Relaxed structures: R-3m RbTmO2(10-14) on P63/mmc MoSe2(0001)

3 cells of RbTmO2(10-14) on 8 of MoSe2(0001), with [1-210] along [11-20]; the film is strained by +1.1% and −2.7% in the plane and +0.7% along its normal. The learned potential PET-MAD placed the film on the substrate, for up to three pairs of terminations. DFT then relaxed up to 6 Å on each side of the interface, with the rest of the substrate held and the rest of the film rigid, and the same atoms of each slab alone.

The interface (32 Mo, 48 O, 24 Rb, 64 Se and 24 Tm atoms), relaxed in r2SCAN+rVV10:
192
Lattice="3.31 0 0 0 22.9321 0 0 0 60.48" pbc="T T F"
Se 1.66 0.955 7.786
Se 0.005 3.822 7.786
Se 1.66 6.688 7.786
Se 0.005 9.555 7.786
Se 1.66 12.421 7.786
Se 0.005 15.288 7.786
Se 1.66 18.154 7.786
Se 0.005 21.021 7.786
Mo 0.003 1.91 9.441
Mo 1.658 4.777 9.441
Mo 0.003 7.643 9.441
Mo 1.658 10.51 9.441
Mo 0.003 13.376 9.441
Mo 1.658 16.243 9.441
Mo 0.003 19.109 9.441
Mo 1.658 21.976 9.441
Se 1.657 0.954 11.09
Se 0.002 3.82 11.09
Se 1.657 6.687 11.09
Se 0.002 9.553 11.09
Se 1.657 12.42 11.09
Se 0.002 15.286 11.09
Se 1.657 18.153 11.09
Se 0.002 21.02 11.09
Se 0 1.911 14.374
Se 1.655 4.777 14.374
Se 0 7.644 14.374
Se 1.655 10.51 14.374
Se 0 13.377 14.374
Se 1.655 16.244 14.374
Se 0 19.11 14.374
Se 1.655 21.977 14.374
Mo 1.655 0.956 16.034
Mo 0 3.822 16.034
Mo 1.655 6.688 16.034
Mo 0 9.555 16.034
Mo 1.655 12.422 16.034
Mo 0 15.288 16.034
Mo 1.655 18.155 16.034
Mo 0 21.021 16.034
Se 0 1.911 17.693
Se 1.655 4.777 17.693
Se 0 7.644 17.693
Se 1.655 10.51 17.693
Se 0 13.377 17.693
Se 1.655 16.244 17.693
Se 0 19.11 17.693
Se 1.655 21.977 17.693
Se 1.655 0.956 20.937
Se 0 3.822 20.937
Se 1.655 6.688 20.937
Se 0 9.555 20.937
Se 1.655 12.422 20.937
Se 0 15.288 20.937
Se 1.655 18.155 20.937
Se 0 21.021 20.937
Mo 0 1.911 22.597
Mo 1.655 4.777 22.597
Mo 0 7.644 22.597
Mo 1.655 10.51 22.597
Mo 0 13.377 22.597
Mo 1.655 16.244 22.597
Mo 0 19.11 22.597
Mo 1.655 21.977 22.597
Se 1.655 0.956 24.256
Se 0 3.822 24.256
Se 1.655 6.688 24.256
Se 0 9.555 24.256
Se 1.655 12.422 24.256
Se 0 15.288 24.256
Se 1.655 18.155 24.256
Se 0 21.021 24.256
Se 0.006 1.902 27.519
Se 1.654 4.76 27.48
Se 3.306 7.66 27.458
Se 1.655 10.548 27.483
Se 0.007 13.41 27.539
Se 1.668 16.273 27.582
Se 0.014 19.113 27.596
Se 1.667 21.964 27.566
Mo 1.651 6.686 29.106
Mo 3.308 9.575 29.124
Mo 1.662 0.972 29.187
Mo 0 3.83 29.156
Mo 1.661 12.426 29.179
Mo 0.013 15.294 29.223
Mo 0.013 21.03 29.237
Mo 1.669 18.172 29.261
Se 3.304 7.645 30.74
Se 0.005 1.949 30.838
Se 1.654 4.803 30.804
Se 1.654 10.495 30.81
Se 0.008 13.351 30.857
Se 1.671 16.246 30.884
Se 0.015 19.13 30.925
Se 1.668 22.012 30.871
Rb 0.124 0.197 33.933
Rb 0.112 15.485 33.929
O 1.795 2.646 34.107
Rb 0.163 7.867 34.066
O 1.783 17.92 34.113
O 1.797 10.288 34.16
Tm 0.141 4.038 34.391
Tm 0.14 11.685 34.408
Tm 0.13 19.315 34.381
O 1.798 5.562 34.533
O 1.792 13.208 34.528
O 1.785 20.841 34.513
O 0.14 4.162 36.529
O 0.138 11.819 36.541
O 0.133 19.453 36.525
Rb 1.792 1.778 36.748
Tm 1.795 5.678 36.778
Rb 1.795 9.445 36.785
Tm 1.792 13.338 36.776
Rb 1.79 17.074 36.75
Tm 1.788 20.969 36.767
O 0.134 22.439 37.047
O 0.14 7.152 37.051
O 0.137 14.802 37.053
O 1.792 5.651 39.025
O 1.792 13.295 39.025
O 1.792 20.939 39.025
Rb 0.137 3.399 39.308
Tm 0.137 7.218 39.305
Rb 0.137 11.043 39.308
Tm 0.137 14.862 39.305
Rb 0.137 18.687 39.308
Tm 0.137 22.506 39.305
O 1.791 1.143 39.59
O 1.791 8.787 39.59
O 1.791 16.431 39.59
O 0.137 7.199 41.56
O 0.137 14.843 41.56
O 0.137 22.487 41.56
Tm 1.792 1.123 41.841
Rb 1.792 4.947 41.843
Tm 1.792 8.767 41.841
Rb 1.792 12.591 41.843
Tm 1.792 16.411 41.841
Rb 1.792 20.235 41.843
O 0.136 2.691 42.125
O 0.136 10.335 42.125
O 0.136 17.979 42.125
O 1.792 1.103 44.096
O 1.792 8.748 44.096
O 1.792 16.392 44.096
Tm 0.137 2.671 44.376
Rb 0.137 6.496 44.379
Tm 0.137 10.315 44.376
Rb 0.137 14.14 44.379
Tm 0.137 17.959 44.376
Rb 0.137 21.784 44.379
O 1.791 4.239 44.661
O 1.791 11.883 44.661
O 1.791 19.528 44.661
O 0.137 2.652 46.631
O 0.137 10.296 46.631
O 0.137 17.94 46.631
Rb 1.792 0.4 46.914
Tm 1.792 4.219 46.912
Rb 1.792 8.044 46.914
Tm 1.792 11.863 46.912
Rb 1.792 15.688 46.914
Tm 1.792 19.507 46.912
O 0.136 5.788 47.196
O 0.136 13.432 47.196
O 0.136 21.076 47.196
O 1.792 4.265 49.222
O 1.792 11.909 49.222
O 1.792 19.553 49.222
Rb 0.14 2.028 49.536
Tm 0.137 5.756 49.531
Rb 0.14 9.672 49.536
Tm 0.137 13.4 49.531
Rb 0.14 17.316 49.536
Tm 0.137 21.044 49.531
O 1.792 7.314 49.757
O 1.792 14.958 49.757
O 1.792 22.602 49.757
O 0.138 5.894 51.838
O 0.138 13.538 51.838
O 0.138 21.182 51.838
Tm 1.791 7.482 51.946
Tm 1.791 15.126 51.946
Tm 1.791 22.77 51.946
O 0.136 1.271 52.216
O 0.136 8.915 52.216
O 0.136 16.559 52.216
Rb 1.8 3.613 52.528
Rb 1.8 11.257 52.528
Rb 1.8 18.901 52.528

The strained slab of R-3m RbTmO2(10-14) alone (48 O, 24 Rb and 24 Tm atoms), relaxed in r2SCAN+rVV10:
96
Lattice="3.31 0 0 0 22.9321 0 0 0 32" pbc="T T F"
Rb 0.141 0.207 6.773
Rb 0.141 7.851 6.773
Rb 0.141 15.495 6.773
O 1.796 2.62 7.03
O 1.796 10.264 7.03
O 1.796 17.908 7.03
Tm 0.141 4.01 7.308
Tm 0.141 11.654 7.308
Tm 0.141 19.298 7.308
O 1.796 5.55 7.394
O 1.796 13.194 7.394
O 1.796 20.838 7.394
O 0.141 4.173 9.431
O 0.141 11.818 9.431
O 0.141 19.462 9.431
Rb 1.796 1.782 9.655
Tm 1.796 5.696 9.657
Rb 1.796 9.427 9.655
Tm 1.796 13.339 9.657
Rb 1.796 17.07 9.655
Tm 1.796 20.984 9.657
O 0.141 7.159 9.932
O 0.141 14.803 9.932
O 0.141 22.447 9.932
O 1.796 5.661 11.913
O 1.796 13.305 11.913
O 1.796 20.949 11.913
Rb 0.141 3.409 12.196
Tm 0.141 7.229 12.194
Rb 0.141 11.054 12.196
Tm 0.141 14.873 12.194
Rb 0.141 18.698 12.196
Tm 0.141 22.517 12.194
O 1.795 1.153 12.478
O 1.795 8.797 12.478
O 1.795 16.441 12.478
O 0.141 7.21 14.448
O 0.141 14.854 14.448
O 0.141 22.498 14.448
Tm 1.796 1.133 14.729
Rb 1.796 4.958 14.732
Tm 1.796 8.777 14.729
Rb 1.796 12.602 14.732
Tm 1.796 16.421 14.729
Rb 1.796 20.246 14.732
O 0.14 2.702 15.014
O 0.14 10.346 15.014
O 0.14 17.99 15.014
O 1.796 1.114 16.984
O 1.796 8.758 16.984
O 1.796 16.402 16.984
Tm 0.141 2.681 17.265
Rb 0.141 6.506 17.267
Tm 0.141 10.325 17.265
Rb 0.141 14.15 17.267
Tm 0.141 17.97 17.265
Rb 0.141 21.794 17.267
O 1.795 4.25 17.549
O 1.795 11.894 17.549
O 1.795 19.538 17.549
O 0.141 2.662 19.52
O 0.141 10.306 19.52
O 0.141 17.95 19.52
Rb 1.796 0.411 19.803
Tm 1.796 4.23 19.8
Rb 1.796 8.055 19.803
Tm 1.796 11.874 19.8
Rb 1.796 15.699 19.803
Tm 1.796 19.518 19.8
O 0.14 5.798 20.085
O 0.14 13.442 20.085
O 0.14 21.087 20.085
O 1.796 4.275 22.111
O 1.796 11.919 22.111
O 1.796 19.563 22.111
Rb 0.144 2.039 22.425
Tm 0.141 5.766 22.419
Rb 0.144 9.683 22.425
Tm 0.141 13.411 22.419
Rb 0.144 17.327 22.425
Tm 0.141 21.055 22.419
O 1.796 7.324 22.645
O 1.796 14.968 22.645
O 1.796 22.613 22.645
O 0.141 5.905 24.726
O 0.141 13.549 24.726
O 0.141 21.193 24.726
Tm 1.795 7.492 24.834
Tm 1.795 15.136 24.834
Tm 1.795 22.78 24.834
O 0.14 1.282 25.104
O 0.14 8.926 25.104
O 0.14 16.57 25.104
Rb 1.804 3.624 25.417
Rb 1.804 11.268 25.417
Rb 1.804 18.912 25.417
